Relaxed structures from a DFT study of Zn on Al's site in GaAlAs2 (P-4m2)

They can include metastable forms and reference structures, such as a clean host or a free molecule. Learned potentials proposed many of the starting structures, and made any amorphous part.

A periodic cell (Al11As24Ga12Zn, charge -1), relaxed in r2SCAN:
48
Lattice="-4.0142 -8.0284 -5.6691 4.0142 -8.0284 5.6691 -8.0284 4.0142 5.6691" pbc="T T T"
Al -6.005 -6.02 -2.863
Al -2.005 -10.02 -2.807
Zn -2.005 -6.027 -2.833
As -2.012 -12.047 -1.431
As -6.014 -8.015 -1.421
As -2.009 -8.01 -1.439
As -6.01 -4.024 -1.43
As -2.003 -4.036 -1.443
Ga -0.014 -16.029 0.012
Ga -0.013 -12.075 0.016
Ga -8.031 -8.016 -0.006
Ga -3.985 -8.04 -0.004
Ga -0.03 -8.045 -0.012
Ga -8.007 -3.988 0.014
Ga -3.982 -3.995 -0.016
Ga -0.031 -3.994 -0.004
As 0.023 -14.054 1.437
As -4.02 -10.042 1.435
As 0.007 -10.048 1.421
As -8.032 -6.014 1.427
As -4.015 -6.015 1.41
As 0 -6.021 1.404
As -8.045 -2.005 1.438
As -4.007 -2 1.432
As 0.012 -1.994 1.428
Al -6.026 -10.04 2.849
Al -1.998 -10.043 2.835
Al -6.017 -6.022 2.835
Al -2.004 -6.017 2.821
Al 1.998 -6.02 2.827
Al -6.033 -2 2.815
Al -1.995 -1.993 2.837
Al 1.999 -10.053 2.861
As -2.004 -8.022 4.232
As 2.003 -8.025 4.234
As -6.032 -4.008 4.24
As -2.014 -4.011 4.24
As -6.034 0 4.247
As -6.02 -12.046 4.26
As -6.025 -8.027 4.252
Ga -4.003 -8.055 5.679
Ga 0.001 -8.028 5.668
Ga -4.025 -4.02 5.671
Ga -0.003 -4.013 5.669
As -4.028 -6.029 7.093
As -0.014 -6.021 7.095
As -4.015 -2.003 7.088
Al -2.021 -6.018 8.51

A periodic cell (Al23As48Ga24Zn, charge -1), relaxed in r2SCAN:
96
Lattice="8.0284 0 -11.3381 4.0142 12.0426 -5.6691 8.0284 4.0142 11.3381" pbc="T T T"
Al 10.047 10.04 -14.169
As 10.039 8.029 -12.755
As 10.049 12.048 -12.758
As 14.052 12.048 -12.77
Ga 8.019 0.033 -11.324
Ga 8.02 3.982 -11.32
Ga 8.031 8.018 -11.329
Ga 12.047 8.021 -11.326
Ga 8.041 12.042 -11.342
Ga 12.079 12.031 -11.348
As 8.04 2.006 -9.9
As 8.036 6.011 -9.913
As 12.035 6.009 -9.915
As 8.028 10.035 -9.916
As 12.041 10.031 -9.91
As 16.054 14.048 -9.927
Al 6.037 2.009 -8.524
Zn 10.039 2.001 -8.496
Al 6.03 6.02 -8.501
Al 10.037 6.008 -8.477
Al 6.021 10.044 -8.498
Al 10.038 10.037 -8.502
Al 14.053 10.028 -8.505
As 6.035 4.012 -7.09
As 10.038 4.004 -7.102
As 6.023 8.032 -7.088
As 10.032 8.036 -7.089
As 14.046 8.025 -7.085
As 6.023 12.045 -7.08
As 10.038 12.043 -7.098
As 14.055 12.041 -7.096
Ga 4.03 4.012 -5.67
Ga 8.066 4.023 -5.68
Ga 12.013 4.023 -5.682
Ga 4.015 8.039 -5.662
Ga 8.03 8.039 -5.659
Ga 12.034 8.026 -5.663
Ga 16.057 12.04 -5.668
Ga 8.04 12.076 -5.654
Ga 12.043 12.053 -5.678
As 8.033 2.005 -4.258
As 12.039 10.045 -4.253
As 16.069 14.055 -4.251
As 4.021 2.006 -4.244
As 4.015 6.022 -4.248
As 8.027 6.026 -4.245
As 12.046 6.021 -4.241
As 4.022 10.047 -4.246
As 8.023 10.049 -4.246
As 16.058 10.033 -4.244
As 12.053 14.051 -4.242
Al 2.014 2.007 -2.825
Al 6.036 2.008 -2.838
Al 10.036 2.008 -2.845
Al 2.011 6.015 -2.826
Al 6.025 6.021 -2.834
Al 10.034 6.03 -2.835
Al 14.047 6.028 -2.827
Al 6.023 10.048 -2.811
Al 10.03 10.044 -2.836
Al 14.043 10.041 -2.838
Al 14.061 14.049 -2.838
As 2.007 4.013 -1.411
As 6.02 4.016 -1.427
As 10.034 4.017 -1.428
As 14.05 4.01 -1.43
As 6.018 8.021 -1.421
As 10.028 8.035 -1.418
As 14.05 8.04 -1.423
As 10.028 12.049 -1.421
As 14.051 12.044 -1.418
Ga 4.023 3.981 0.016
Ga 8.025 4.009 -0.006
Ga 12.043 4.022 -0.009
Ga 8.019 8.024 0.005
Ga 12.039 8.027 -0.004
Ga 7.999 12.034 -0.013
Ga 12.034 12.039 -0.002
As 4.005 2.006 1.437
As 8.021 6.014 1.423
As 12.035 6.022 1.425
As 8.037 10.033 1.428
As 12.046 10.032 1.424
As 12.043 14.052 1.419
Al 6.008 2.008 2.813
Al 6.011 6.016 2.836
Al 10.03 6.02 2.834
Al 10.039 10.032 2.84
Al 10.027 14.049 2.824
As 6.014 4.01 4.248
As 10.039 4.013 4.248
As 10.037 12.045 4.248
As 10.041 8.026 4.254
Ga 8.022 4.019 5.663
Ga 8.028 8.024 5.673
As 8.031 6.02 7.099

A periodic cell (Al11As24Ga12Zn, charge -1), relaxed in HSE06:
48
Lattice="-4.0142 -8.0284 -5.6691 4.0142 -8.0284 5.6691 -8.0284 4.0142 5.6691" pbc="T T T"
Al -6.007 -6.022 -2.856
Al -2.004 -10.021 -2.81
Zn -2.005 -6.022 -2.832
As -2.015 -12.046 -1.433
As -6.019 -8.022 -1.421
As -2.007 -8.027 -1.427
As -6.011 -4.022 -1.429
As -2.004 -4.014 -1.428
Ga -0.015 -16.033 0.013
Ga -0.015 -12.071 0.012
Ga -8.03 -8.019 0
Ga -3.989 -8.036 -0.006
Ga -0.027 -8.044 -0.006
Ga -8.011 -3.988 0.007
Ga -3.986 -4.001 -0.01
Ga -0.026 -3.992 -0.004
As 0.004 -14.053 1.425
As -4.021 -10.039 1.428
As 0.005 -10.047 1.423
As -8.03 -6.013 1.423
As -4.013 -6.019 1.419
As 0.001 -6.018 1.407
As -8.027 -2.007 1.425
As -4.008 -1.999 1.426
As 0.01 -1.997 1.429
Al -6.023 -10.038 2.847
Al -2.002 -10.044 2.833
Al -6.019 -6.022 2.836
Al -2.001 -6.017 2.825
Al 1.997 -6.021 2.83
Al -6.03 -2.001 2.815
Al -1.999 -1.995 2.835
Al 2.003 -10.049 2.856
As -2.007 -8.025 4.232
As 2.003 -8.026 4.234
As -6.031 -4.009 4.24
As -2.011 -4.01 4.242
As -6.028 -0.001 4.247
As -6.026 -12.045 4.254
As -6.024 -8.027 4.251
Ga -4.004 -8.054 5.68
Ga -0.001 -8.025 5.666
Ga -4.025 -4.016 5.668
Ga -0.002 -4.017 5.672
As -4.022 -6.024 7.088
As -0.011 -6.023 7.097
As -4.014 -2.006 7.091
Al -2.019 -6.019 8.51

A periodic cell (Al11As24Ga12Zn, net moment 1 μB), relaxed in HSE06:
48
Lattice="-4.0142 -8.0284 -5.6691 4.0142 -8.0284 5.6691 -8.0284 4.0142 5.6691" pbc="T T T"
Al -6.015 -6.016 -2.858
Al -2.005 -10.008 -2.824
As -2.017 -12.035 -1.422
As -6.021 -8.011 -1.411
As -2.01 -8.014 -1.402
As -6.014 -4.016 -1.422
As -2.007 -4.01 -1.403
Ga -0.009 -16.027 0.001
Ga -0.012 -12.062 0.002
Ga -4.019 -12.036 0.001
Ga -8.03 -8.013 0
Ga -3.999 -8.027 0.001
Ga -0.018 -8.033 -0.003
Ga -8.012 -3.982 0.002
Ga -3.998 -3.998 -0.004
Ga -0.014 -3.992 -0.005
As 0 -14.044 1.436
As -4.019 -10.035 1.436
As 0.001 -10.046 1.429
As -8.028 -6.002 1.431
As -4.019 -6.013 1.433
As -0.001 -6.011 1.423
As -8.028 -1.999 1.44
As -4.006 -1.989 1.435
As 0.002 -1.983 1.437
Al -6.023 -10.028 2.844
Al -2.004 -10.036 2.834
Al 2.006 -10.047 2.838
Al -6.022 -6.013 2.842
Al -2.006 -6.009 2.83
Al 2.001 -6.013 2.826
Zn -10.034 -2.004 2.82
Al -6.026 -1.996 2.818
Al -2.003 -1.99 2.842
As -2.009 -8.02 4.238
As 2.002 -8.025 4.246
As -6.022 -12.037 4.258
As -6.022 -8.022 4.258
As -6.03 -4.001 4.252
As -2.013 -4.005 4.251
As -6.024 0.009 4.255
Ga -4.003 -8.047 5.673
Ga -0.005 -8.021 5.662
Ga -4.023 -4.006 5.668
As -4.019 -6.02 7.092
As -0.012 -6.017 7.098
As -4.014 -1.999 7.099
Al -2.017 -6.014 8.506

A periodic cell (Al11As24Ga12Zn, charge -1), relaxed in DD-RSH-CAM:
48
Lattice="-4.0142 -8.0284 -5.6691 4.0142 -8.0284 5.6691 -8.0284 4.0142 5.6691" pbc="T T T"
Al -6.015 -6.023 -2.858
Al -2.005 -10.026 -2.809
As -2.015 -12.049 -1.438
As -6.017 -8.021 -1.424
As -2.009 -8.041 -1.423
As -6.012 -4.023 -1.437
As -2.002 -4.001 -1.423
Ga -0.018 -16.034 0.008
Ga -0.017 -12.07 0.01
Ga -8.031 -8.018 -0.003
Ga -3.991 -8.041 0
Ga -0.025 -8.045 -0.005
Ga -8.008 -3.993 0.006
Ga -3.989 -3.996 -0.008
Ga -0.023 -3.992 0.001
As -0.01 -14.055 1.424
As -4.022 -10.043 1.439
As 0.006 -10.047 1.426
As -8.029 -6.017 1.431
As -4.014 -6.017 1.421
As 0.001 -6.02 1.414
As -8.014 -2.005 1.418
As -4.004 -1.999 1.436
As 0.012 -1.993 1.433
Al -6.027 -10.038 2.849
Al -1.999 -10.043 2.833
Al -6.018 -6.02 2.836
Al -2.003 -6.016 2.824
Al 1.999 -6.02 2.827
Zn -10.032 -2.008 2.837
Al -6.027 -2.001 2.816
Al -1.995 -1.994 2.837
Al 2.002 -10.045 2.856
As -6.023 -12.046 4.25
As -6.026 -8.025 4.245
As -2.003 -8.024 4.225
As 1.999 -8.023 4.227
As -6.028 -4.008 4.236
As -2.013 -4.01 4.236
As -6.03 -0.001 4.242
Ga -4.001 -8.048 5.674
Ga -0.001 -8.027 5.667
Ga -4.023 -4.018 5.67
Ga -0.003 -4.015 5.67
As -4.023 -6.025 7.096
As -0.016 -6.021 7.098
As -4.014 -2.004 7.093
Al -2.019 -6.019 8.511

A periodic cell (Al11As24Ga12Zn, net moment 1 μB), relaxed in DD-RSH-CAM:
48
Lattice="-4.0142 -8.0284 -5.6691 4.0142 -8.0284 5.6691 -8.0284 4.0142 5.6691" pbc="T T T"
Al -6.023 -6.017 -2.859
Al -2.005 -10.014 -2.823
As -2.017 -12.038 -1.428
As -6.019 -8.01 -1.415
As -2.012 -8.029 -1.399
As -6.014 -4.017 -1.43
As -2.005 -3.996 -1.399
Ga -0.012 -16.027 -0.005
Ga -0.014 -12.062 0
Ga -8.03 -8.012 -0.002
Ga -4.001 -8.032 0.006
Ga -0.015 -8.034 -0.002
Ga -8.009 -3.986 0.001
Ga -4 -3.993 -0.003
Ga -0.011 -3.99 0
As -0.014 -14.047 1.435
As -4.021 -10.04 1.447
As 0.002 -10.046 1.433
As -8.028 -6.005 1.439
As -4.02 -6.011 1.435
As 0 -6.013 1.43
As -8.015 -1.997 1.434
As -4.002 -1.988 1.445
As 0.004 -1.979 1.441
Al -6.026 -10.029 2.847
Al -2.001 -10.036 2.834
Al 2.004 -10.043 2.839
Al -6.021 -6.011 2.843
Al -2.008 -6.008 2.828
Zn -10.034 -2.004 2.822
Al -6.023 -1.996 2.818
Al -1.998 -1.988 2.844
As -2.004 -8.018 4.23
As 1.999 -8.022 4.238
As -6.027 -4.001 4.248
As -2.014 -4.005 4.245
As -6.026 0.009 4.25
As -6.02 -12.038 4.254
As -6.024 -8.021 4.253
Ga -4 -8.043 5.667
Ga -0.004 -8.022 5.663
Ga -4.022 -4.008 5.669
Ga -0.006 -4.006 5.668
As -4.02 -6.021 7.099
As -0.018 -6.015 7.1
As -4.013 -1.997 7.102
Al -2.018 -6.014 8.507
Al -6.025 -1.999 8.493
